Relaxed structures: Fm-3m LiI(100) on Pm-3m Mg3NF3(100)

1 cell of LiI(100) on 1 of Mg3NF3(100), with [01-1] along [010]; the film is strained by −0.9% and −0.9% in the plane and +0.9% along its normal. The learned potential PET-MAD placed the film on the substrate, for up to three pairs of terminations. DFT then relaxed up to 6 Å on each side of the interface, with the rest of the substrate held and the rest of the film rigid, and the same atoms of each slab alone.

The interface (15 F, 7 I, 7 Li, 15 Mg and 5 N atoms), relaxed in r2SCAN+rVV10:
49
Lattice="4.1812 0 0 0 4.1812 0 0 0 53.76" pbc="T T F"
Mg 2.087 2.087 7.139
F 4.176 2.088 7.07
F 2.084 4.179 7.069
N 2.087 2.088 9.192
Mg 4.178 2.087 9.166
Mg 2.085 4.179 9.165
F 4.178 4.179 9.204
Mg 2.089 2.089 11.283
F 4.179 2.089 11.284
F 2.087 4.18 11.284
F 0 0 13.379
Mg 2.091 0 13.379
Mg 0 2.091 13.379
N 2.091 2.091 13.379
F 2.091 0 15.47
F 0 2.091 15.47
Mg 2.091 2.091 15.47
F 0 0 17.561
Mg 2.091 0 17.561
Mg 0 2.091 17.561
N 2.091 2.091 17.561
F 2.091 0 19.651
F 0 2.091 19.651
Mg 2.091 2.091 19.651
Mg 2.093 0 21.746
Mg 0.002 2.089 21.748
N 2.093 2.09 21.749
F 0.002 0.001 21.754
F 2.09 0 23.838
F 0.003 2.094 23.839
Mg 2.092 2.093 23.847
F 0.004 0.004 25.638
Mg 2.098 0.002 25.929
Mg 0.005 2.093 25.931
N 2.096 2.093 26.027
Li 2.092 2.093 28.157
I 4.179 4.166 28.748
I 2.087 2.073 31.644
Li 4.162 4.162 31.77
Li 2.083 2.075 34.656
I 4.173 4.166 34.656
I 2.083 2.075 37.667
Li 4.173 4.166 37.667
Li 2.083 2.075 40.678
I 4.173 4.166 40.678
I 2.088 2.074 43.611
Li 0.006 4.173 43.75
Li 2.087 2.075 46.412
I 4.177 4.161 46.691

The strained slab of Fm-3m LiI(100) alone (7 I and 7 Li atoms), relaxed in r2SCAN+rVV10:
14
Lattice="4.1812 0 0 0 4.1812 0 0 0 32" pbc="T T F"
I 4.18 4.162 6.971
Li 2.087 2.076 7.261
Li 4.171 4.167 9.906
I 2.085 2.074 10.057
Li 2.083 2.075 12.994
I 4.173 4.166 12.994
I 2.083 2.075 16.005
Li 4.173 4.166 16.005
Li 2.083 2.075 19.016
I 4.173 4.166 19.016
I 2.088 2.074 21.95
Li 0.006 4.173 22.088
Li 2.087 2.075 24.75
I 4.177 4.161 25.029

The interface (15 F, 7 I, 7 Li, 15 Mg and 5 N atoms), relaxed in r2SCAN+rVV10:
49
Lattice="4.1812 0 0 0 4.1812 0 0 0 53.76" pbc="T T F"
F 4.177 4.178 6.847
N 2.085 2.088 7.096
Mg 4.176 2.087 7.057
Mg 2.086 4.178 7.058
Mg 2.087 2.088 9.188
F 4.178 2.087 9.194
F 2.086 4.179 9.195
F 0 0 11.301
N 2.09 2.09 11.296
Mg 4.18 2.089 11.29
Mg 2.091 4.18 11.288
F 2.091 0 13.391
F 0 2.091 13.391
Mg 2.091 2.091 13.391
F 0 0 15.482
Mg 2.091 0 15.482
Mg 0 2.091 15.482
N 2.091 2.091 15.482
F 2.091 0 17.573
F 0 2.091 17.573
Mg 2.091 2.091 17.573
F 0 0 19.663
Mg 2.091 0 19.663
Mg 0 2.091 19.663
N 2.091 2.091 19.663
F 2.091 0 21.771
F 0.001 2.091 21.771
Mg 2.091 2.091 21.763
F 0.002 0 23.857
Mg 2.092 0 23.876
Mg 0.002 2.091 23.876
N 2.092 2.091 23.864
Mg 2.092 2.091 25.92
F 2.091 0 25.994
F 0.002 2.09 25.994
Li 0.005 4.179 28.527
I 2.098 2.091 28.875
I 0.009 0.001 31.82
Li 2.099 2.091 31.903
Li 0.012 0.001 34.86
I 2.103 2.092 34.86
I 0.012 0.001 37.871
Li 2.103 2.092 37.871
Li 0.012 0.001 40.882
I 2.103 2.092 40.882
I 0.018 0 43.816
Li 2.116 2.098 43.954
Li 0.016 0.001 46.616
I 2.107 2.087 46.895
